Relaxed structures from a DFT study of COOH adsorbed on Rh(111) precovered with 9.9 CO per nm²

They can include metastable forms and reference structures, such as a clean host or a free molecule. Learned potentials proposed many of the starting structures, and made any amorphous part.

A slab (C11HO12Rh64), relaxed in rev-vdW-DF2 with the first 32 atoms held:
88
Lattice="10.7803 0 0 -5.3901 9.336 0 0 0 22.5" pbc="T T F"
Rh 0 1.556 6
Rh 2.695 1.556 6
Rh 5.39 1.556 6
Rh 8.085 1.556 6
Rh -1.347 3.89 6
Rh 1.347 3.89 6
Rh 4.043 3.89 6
Rh 6.738 3.89 6
Rh -2.695 6.224 6
Rh 0 6.224 6
Rh 2.695 6.224 6
Rh 5.39 6.224 6
Rh -4.043 8.558 6
Rh -1.348 8.558 6
Rh 1.348 8.558 6
Rh 4.043 8.558 6
Rh 1.347 0.778 8.2
Rh 4.043 0.778 8.2
Rh 6.738 0.778 8.2
Rh 9.433 0.778 8.2
Rh 0 3.112 8.2
Rh 2.695 3.112 8.2
Rh 5.39 3.112 8.2
Rh 8.085 3.112 8.2
Rh -1.347 5.446 8.2
Rh 1.347 5.446 8.2
Rh 4.043 5.446 8.2
Rh 6.738 5.446 8.2
Rh -2.695 7.78 8.2
Rh 0 7.78 8.2
Rh 2.695 7.78 8.2
Rh 5.39 7.78 8.2
Rh 2.692 0.009 10.381
Rh 5.38 0.008 10.365
Rh 8.08 0.008 10.379
Rh 10.77 0.007 10.355
Rh 1.351 2.335 10.372
Rh 4.037 2.333 10.378
Rh 6.74 2.33 10.375
Rh 9.427 2.337 10.371
Rh -0.005 4.66 10.363
Rh 2.681 4.671 10.369
Rh 5.385 4.676 10.38
Rh 8.079 4.671 10.373
Rh -1.337 6.996 10.379
Rh 1.335 7.002 10.379
Rh 4.046 7 10.369
Rh 6.73 7.003 10.37
Rh -0.004 6.213 12.533
Rh -0.003 1.556 12.556
Rh 5.389 1.563 12.634
Rh 4.045 3.889 12.626
Rh 6.728 3.886 12.627
Rh -2.702 6.24 12.634
Rh 2.7 6.241 12.634
Rh -4.04 8.556 12.636
Rh -1.353 8.55 12.644
Rh 4.033 8.553 12.636
Rh 2.667 1.574 12.662
Rh 8.107 1.572 12.65
Rh -1.332 3.896 12.705
Rh 1.325 3.9 12.706
Rh 5.387 6.231 12.663
Rh 1.346 8.555 12.655
C -0.005 0.043 14.002
C 5.374 3.093 14.088
C 2.773 4.701 14.071
C 7.994 4.71 14.07
C 2.569 7.742 14.113
C -2.619 7.753 14.104
C -0.009 9.256 14.083
C -0.003 4.381 14.348
C 2.64 1.604 14.513
C 8.117 1.608 14.503
O -0.01 5.644 14.536
C 5.377 6.297 14.52
O -0.007 0.177 15.183
H -0.005 2.683 15.243
O 2.799 4.704 15.249
O 7.97 4.707 15.248
O 5.375 3.096 15.264
O -2.659 7.768 15.278
O 2.62 7.755 15.285
O -0.014 9.302 15.259
O -0.005 3.64 15.456
O 2.627 1.619 15.661
O 8.124 1.624 15.651
O 5.373 6.338 15.664

A slab (C11HO12Rh64), relaxed in rev-vdW-DF2 with the first 32 atoms held:
88
Lattice="10.7803 0 0 -5.3901 9.336 0 0 0 22.5" pbc="T T F"
Rh 0 1.556 6
Rh 2.695 1.556 6
Rh 5.39 1.556 6
Rh 8.085 1.556 6
Rh -1.347 3.89 6
Rh 1.347 3.89 6
Rh 4.043 3.89 6
Rh 6.738 3.89 6
Rh -2.695 6.224 6
Rh 0 6.224 6
Rh 2.695 6.224 6
Rh 5.39 6.224 6
Rh -4.043 8.558 6
Rh -1.348 8.558 6
Rh 1.348 8.558 6
Rh 4.043 8.558 6
Rh 1.347 0.778 8.2
Rh 4.043 0.778 8.2
Rh 6.738 0.778 8.2
Rh 9.433 0.778 8.2
Rh 0 3.112 8.2
Rh 2.695 3.112 8.2
Rh 5.39 3.112 8.2
Rh 8.085 3.112 8.2
Rh -1.347 5.446 8.2
Rh 1.347 5.446 8.2
Rh 4.043 5.446 8.2
Rh 6.738 5.446 8.2
Rh -2.695 7.78 8.2
Rh 0 7.78 8.2
Rh 2.695 7.78 8.2
Rh 5.39 7.78 8.2
Rh 2.685 0.01 10.349
Rh 5.395 0.013 10.374
Rh 8.083 0.006 10.358
Rh 10.771 0.008 10.38
Rh 1.333 2.337 10.379
Rh 4.041 2.329 10.352
Rh 6.733 2.336 10.376
Rh 9.429 2.335 10.372
Rh -2.696 4.67 10.366
Rh -0.001 4.676 10.38
Rh 2.7 4.665 10.404
Rh 5.371 4.672 10.383
Rh -1.347 7.006 10.369
Rh 1.357 7.003 10.379
Rh 4.036 7.006 10.388
Rh 6.73 7.005 10.352
Rh 2.684 1.542 12.551
Rh 5.35 1.606 12.644
Rh 8.075 1.575 12.613
Rh 4.026 3.85 12.573
Rh -2.682 6.22 12.568
Rh -4.036 8.55 12.635
Rh 1.334 8.566 12.605
Rh 4.042 8.557 12.639
Rh 0.008 1.583 12.654
Rh -1.355 3.907 12.671
Rh 1.362 3.888 12.667
Rh 6.733 3.902 12.7
Rh 2.705 6.197 12.664
Rh 5.424 6.238 12.688
Rh -0.018 6.25 12.675
Rh -1.347 8.576 12.653
C 8.036 0.021 14.028
C -2.687 9.283 14.041
C 8.017 2.969 14.103
C -1.366 5.494 14.057
C 5.422 7.88 14.101
C 0.023 7.987 14.086
C 6.198 5.151 14.203
C -0.076 1.5 14.506
C 4.942 2.196 14.508
C 1.326 3.924 14.519
C 2.863 6.298 14.51
O 4.171 3.191 14.614
O 7.982 0.04 15.213
O 2.688 0.122 15.208
O -1.456 5.544 15.232
O 8.076 2.964 15.277
O 5.42 7.904 15.277
O 0.049 7.986 15.266
O 6.23 5.181 15.37
H 5.973 0.903 15.495
O -0.134 1.432 15.649
O 5.362 1.663 15.63
O 1.307 3.952 15.667
O 2.962 6.367 15.651

A slab (C11HO12Rh64), relaxed in rev-vdW-DF2 with the first 32 atoms held:
88
Lattice="10.7803 0 0 -5.3901 9.336 0 0 0 22.5" pbc="T T F"
Rh 0 1.556 6
Rh 2.695 1.556 6
Rh 5.39 1.556 6
Rh 8.085 1.556 6
Rh -1.347 3.89 6
Rh 1.347 3.89 6
Rh 4.043 3.89 6
Rh 6.738 3.89 6
Rh -2.695 6.224 6
Rh 0 6.224 6
Rh 2.695 6.224 6
Rh 5.39 6.224 6
Rh -4.043 8.558 6
Rh -1.348 8.558 6
Rh 1.348 8.558 6
Rh 4.043 8.558 6
Rh 1.347 0.778 8.2
Rh 4.043 0.778 8.2
Rh 6.738 0.778 8.2
Rh 9.433 0.778 8.2
Rh 0 3.112 8.2
Rh 2.695 3.112 8.2
Rh 5.39 3.112 8.2
Rh 8.085 3.112 8.2
Rh -1.347 5.446 8.2
Rh 1.347 5.446 8.2
Rh 4.043 5.446 8.2
Rh 6.738 5.446 8.2
Rh -2.695 7.78 8.2
Rh 0 7.78 8.2
Rh 2.695 7.78 8.2
Rh 5.39 7.78 8.2
Rh 5.385 0 10.378
Rh 8.078 0 10.371
Rh -1.352 2.34 10.371
Rh 1.334 2.341 10.36
Rh 4.036 2.329 10.368
Rh 6.72 2.344 10.372
Rh -0.014 4.669 10.382
Rh 2.704 4.662 10.391
Rh 5.39 4.676 10.368
Rh 8.081 4.672 10.378
Rh -4.045 7.01 10.373
Rh -1.354 7.005 10.362
Rh 1.339 7.013 10.381
Rh 4.029 7.01 10.36
Rh -5.388 9.334 10.379
Rh -2.704 9.333 10.373
Rh 4.046 3.887 12.533
Rh 8.102 1.545 12.559
Rh -0.01 1.557 12.644
Rh 2.689 1.558 12.642
Rh 1.345 3.899 12.644
Rh -2.71 6.216 12.623
Rh -0.006 6.226 12.614
Rh 2.685 6.219 12.645
Rh 5.384 6.227 12.641
Rh -1.349 8.573 12.624
Rh 4.036 8.564 12.644
Rh 5.395 1.583 12.692
Rh -1.378 3.878 12.67
Rh 6.715 3.872 12.693
Rh -4.052 8.562 12.653
Rh 1.341 8.588 12.67
C 9.368 0.814 14.045
C -1.334 6.992 14.046
C 3.928 0.71 14.095
C 1.406 2.372 14.08
C 1.46 5.38 14.109
C 6.741 5.571 14.095
C 4.037 6.928 14.08
C 5.625 2.97 14.345
O 4.534 3.602 14.54
C -1.424 3.889 14.52
C -4.119 8.596 14.51
C 1.307 8.617 14.52
O 9.26 0.875 15.225
H 7.096 2.117 15.232
O -1.326 6.987 15.225
O 3.941 0.704 15.271
O 1.37 2.358 15.256
O 1.4 5.414 15.28
O 6.75 5.564 15.271
O 4.03 6.965 15.256
O 6.269 2.596 15.45
O -1.444 3.893 15.668
O -4.16 8.617 15.654
O 1.293 8.629 15.667

A slab (C11HO12Rh64), relaxed in rev-vdW-DF2 with the first 32 atoms held:
88
Lattice="10.7803 0 0 -5.3901 9.336 0 0 0 22.5" pbc="T T F"
Rh 0 1.556 6
Rh 2.695 1.556 6
Rh 5.39 1.556 6
Rh 8.085 1.556 6
Rh -1.347 3.89 6
Rh 1.347 3.89 6
Rh 4.043 3.89 6
Rh 6.738 3.89 6
Rh -2.695 6.224 6
Rh 0 6.224 6
Rh 2.695 6.224 6
Rh 5.39 6.224 6
Rh -4.043 8.558 6
Rh -1.348 8.558 6
Rh 1.348 8.558 6
Rh 4.043 8.558 6
Rh 1.347 0.778 8.2
Rh 4.043 0.778 8.2
Rh 6.738 0.778 8.2
Rh 9.433 0.778 8.2
Rh 0 3.112 8.2
Rh 2.695 3.112 8.2
Rh 5.39 3.112 8.2
Rh 8.085 3.112 8.2
Rh -1.347 5.446 8.2
Rh 1.347 5.446 8.2
Rh 4.043 5.446 8.2
Rh 6.738 5.446 8.2
Rh -2.695 7.78 8.2
Rh 0 7.78 8.2
Rh 2.695 7.78 8.2
Rh 5.39 7.78 8.2
Rh 2.692 0.009 10.381
Rh 5.38 0.008 10.365
Rh 8.08 0.009 10.378
Rh 10.771 0.008 10.355
Rh 1.351 2.335 10.372
Rh 4.037 2.333 10.378
Rh 6.74 2.331 10.375
Rh 9.427 2.338 10.371
Rh -0.005 4.66 10.363
Rh 2.681 4.672 10.369
Rh 5.385 4.676 10.38
Rh 8.079 4.672 10.373
Rh -1.337 6.997 10.379
Rh 1.335 7.003 10.379
Rh 4.046 7.001 10.369
Rh 6.73 7.004 10.37
Rh -0.004 6.215 12.532
Rh -0.003 1.558 12.556
Rh 5.389 1.564 12.634
Rh 8.107 1.573 12.65
Rh 4.046 3.891 12.626
Rh 6.728 3.888 12.627
Rh -2.701 6.242 12.634
Rh 2.7 6.242 12.634
Rh -4.04 8.558 12.636
Rh -1.352 8.552 12.645
Rh 4.034 8.554 12.637
Rh 2.668 1.575 12.661
Rh -1.331 3.898 12.705
Rh 1.325 3.901 12.706
Rh 5.387 6.232 12.663
Rh 1.346 8.556 12.654
C -0.005 0.044 14.001
C 5.377 3.096 14.088
C 2.775 4.704 14.071
C 7.994 4.711 14.069
C 2.572 7.745 14.112
C -2.617 7.756 14.104
C -0.008 9.261 14.082
C -0.003 4.384 14.348
C 2.641 1.608 14.513
C 8.12 1.61 14.503
O -0.007 5.647 14.535
C 5.379 6.299 14.519
O -0.005 0.179 15.183
H -0.002 2.686 15.243
O 2.801 4.706 15.249
O 7.971 4.709 15.248
O 5.377 3.1 15.264
O -2.657 7.77 15.278
O 2.622 7.758 15.285
O -0.012 9.306 15.258
O -0.006 3.644 15.456
O 2.629 1.626 15.66
O 8.13 1.627 15.65
O 5.377 6.342 15.664

A slab (C11HO12Rh64), relaxed in rev-vdW-DF2 with the first 32 atoms held:
88
Lattice="10.7803 0 0 -5.3901 9.336 0 0 0 22.5" pbc="T T F"
Rh 0 1.556 6
Rh 2.695 1.556 6
Rh 5.39 1.556 6
Rh 8.085 1.556 6
Rh -1.347 3.89 6
Rh 1.347 3.89 6
Rh 4.043 3.89 6
Rh 6.738 3.89 6
Rh -2.695 6.224 6
Rh 0 6.224 6
Rh 2.695 6.224 6
Rh 5.39 6.224 6
Rh -4.043 8.558 6
Rh -1.348 8.558 6
Rh 1.348 8.558 6
Rh 4.043 8.558 6
Rh 1.347 0.778 8.2
Rh 4.043 0.778 8.2
Rh 6.738 0.778 8.2
Rh 9.433 0.778 8.2
Rh 0 3.112 8.2
Rh 2.695 3.112 8.2
Rh 5.39 3.112 8.2
Rh 8.085 3.112 8.2
Rh -1.347 5.446 8.2
Rh 1.347 5.446 8.2
Rh 4.043 5.446 8.2
Rh 6.738 5.446 8.2
Rh -2.695 7.78 8.2
Rh 0 7.78 8.2
Rh 2.695 7.78 8.2
Rh 5.39 7.78 8.2
Rh 8.071 0.001 10.349
Rh -0.003 0.006 10.368
Rh 2.691 0.009 10.356
Rh 5.382 0.011 10.379
Rh 1.333 2.336 10.372
Rh 4.045 2.338 10.372
Rh 6.742 2.337 10.399
Rh 9.417 2.331 10.405
Rh -2.7 4.676 10.387
Rh -0.01 4.675 10.353
Rh 2.694 4.671 10.381
Rh 5.385 4.671 10.36
Rh -4.033 6.999 10.378
Rh -1.351 7.005 10.369
Rh 1.349 6.994 10.374
Rh 4.042 6.999 10.365
Rh 4.069 8.542 12.548
Rh 8.091 1.496 12.626
Rh 2.692 1.579 12.629
Rh 1.347 3.894 12.631
Rh 4.046 3.893 12.631
Rh 5.395 6.234 12.63
Rh 0.005 6.25 12.572
Rh -4.042 8.564 12.638
Rh -1.342 8.565 12.583
Rh 1.34 8.552 12.608
Rh -0.029 1.546 12.681
Rh 5.397 1.54 12.665
Rh -1.352 3.885 12.667
Rh 6.747 3.886 12.666
Rh -2.659 6.252 12.671
Rh 2.68 6.254 12.673
C 2.689 0.041 14.022
C 0.024 4.71 14.021
C 5.397 7.805 14.045
C 2.607 3.114 14.085
C 8.086 3.48 14.146
C 5.415 4.735 14.066
C -0.091 1.571 14.534
C 5.275 1.735 14.505
C 2.752 6.178 14.517
C -2.59 6.39 14.516
C 1.708 9.03 14.491
O 7.899 0.64 14.673
O 2.788 0.004 15.2
O 5.4 4.749 15.245
O 0.039 4.864 15.197
O 5.288 7.863 15.219
O 2.613 3.121 15.262
O 8.086 3.368 15.311
H 0.552 7.764 15.307
O 5.202 1.855 15.643
O 1.166 8.484 15.569
O -0.113 1.6 15.68
O 2.807 6.099 15.661
O -2.551 6.458 15.661
